Relaxed surfaces of CaFe2P2 (I4/mmm)

Miller indices refer to the conventional cell with roughly a = 3.8 Å, c = 9.6 Å. A slab's termination, or an adsorbate's site, needn't be the most stable one. Unless it was free, the lattice is the bulk crystal's, which may come from another functional.

A (001) slab (4 Ca, 8 Fe and 8 P atoms), relaxed in RPBE:
20
Lattice="5.4436 0 0 0 5.4436 0 0 0 25.1955" pbc="T T F"
Ca 0 0 7.734
P 2.722 0 8.842
P 0 2.722 8.842
Fe 1.371 1.371 10.005
Fe 4.072 1.371 10.005
Fe 1.371 4.072 10.005
Fe 4.072 4.072 10.005
P 0 0 11.067
P 2.722 2.722 11.082
Ca 2.722 0 12.598
Ca 0 2.722 12.598
P 0 0 14.113
P 2.722 2.722 14.129
Fe 1.35 1.35 15.191
Fe 4.093 1.35 15.191
Fe 1.35 4.093 15.191
Fe 4.093 4.093 15.191
P 2.722 0 16.353
P 0 2.722 16.353
Ca 2.722 2.722 17.461

A (001) slab with H added as an adsorbate (4 Ca, 8 Fe, 1 H and 8 P atoms), relaxed in RPBE with the first 13 atoms held:
21
Lattice="5.4436 0 0 0 5.4436 0 0 0 25.1955" pbc="T T F"
Ca 0 0 6.484
P 2.722 0 7.592
P 0 2.722 7.592
Fe 1.371 1.371 8.755
Fe 4.072 1.371 8.755
Fe 1.371 4.072 8.755
Fe 4.072 4.072 8.755
P 0 0 9.817
P 2.722 2.722 9.832
Ca 2.722 0 11.348
Ca 0 2.722 11.348
P 0 0 12.863
P 2.722 2.722 12.879
Fe 4.083 4.098 13.95
Fe 1.36 1.346 13.951
Fe 4.084 1.346 13.95
Fe 1.36 4.098 13.951
P 0 2.722 15.019
P 2.722 0 15.152
Ca 2.724 2.722 16.221
H 5.439 2.723 16.562

A (001) slab with H added as an adsorbate (4 Ca, 8 Fe, 1 H and 8 P atoms), relaxed in RPBE with the first 13 atoms held:
21
Lattice="5.4436 0 0 0 5.4436 0 0 0 25.1955" pbc="T T F"
Ca 0 0 6.484
P 2.722 0 7.592
P 0 2.722 7.592
Fe 1.371 1.371 8.755
Fe 4.072 1.371 8.755
Fe 1.371 4.072 8.755
Fe 4.072 4.072 8.755
P 0 0 9.817
P 2.722 2.722 9.832
Ca 2.722 0 11.348
Ca 0 2.722 11.348
P 0 0 12.863
P 2.722 2.722 12.879
Fe 1.362 4.094 13.928
Fe 4.082 4.094 13.928
Fe 1.332 1.35 14.018
Fe 4.111 1.35 14.018
H 0 0.991 14.999
P 0 2.87 15.193
P 2.722 5.43 15.155
Ca 2.722 2.744 16.257

A (001) slab with N added as an adsorbate (4 Ca, 8 Fe, 1 N and 8 P atoms), relaxed in RPBE with the first 13 atoms held:
21
Lattice="5.4436 0 0 0 5.4436 0 0 0 25.1955" pbc="T T F"
Ca 0 0 6.484
P 2.722 0 7.592
P 0 2.722 7.592
Fe 1.371 1.371 8.755
Fe 4.072 1.371 8.755
Fe 1.371 4.072 8.755
Fe 4.072 4.072 8.755
P 0 0 9.817
P 2.722 2.722 9.832
Ca 2.722 0 11.348
Ca 0 2.722 11.348
P 0 0 12.863
P 2.722 2.722 12.879
Fe 1.354 1.355 13.908
Fe 4.093 1.359 13.926
Fe 1.354 4.089 13.908
Fe 4.093 4.085 13.926
P 2.724 0 15.021
P 0.004 2.722 15.101
Ca 2.616 2.722 16.481
N 0.163 2.722 16.7

A (001) slab with N added as an adsorbate (4 Ca, 8 Fe, 1 N and 8 P atoms), relaxed in RPBE with the first 13 atoms held:
21
Lattice="5.4436 0 0 0 5.4436 0 0 0 25.1955" pbc="T T F"
Ca 0 0 6.484
P 2.722 0 7.592
P 0 2.722 7.592
Fe 1.371 1.371 8.755
Fe 4.072 1.371 8.755
Fe 1.371 4.072 8.755
Fe 4.072 4.072 8.755
P 0 0 9.817
P 2.722 2.722 9.832
Ca 2.722 0 11.348
Ca 0 2.722 11.348
P 0 0 12.863
P 2.722 2.722 12.879
Fe 1.352 1.357 13.916
Fe 4.092 1.357 13.916
Fe 1.352 4.086 13.916
Fe 4.092 4.086 13.916
P 2.722 0 15.02
P 0 2.722 15.101
Ca 2.722 2.722 16.474
N 0 2.722 16.707
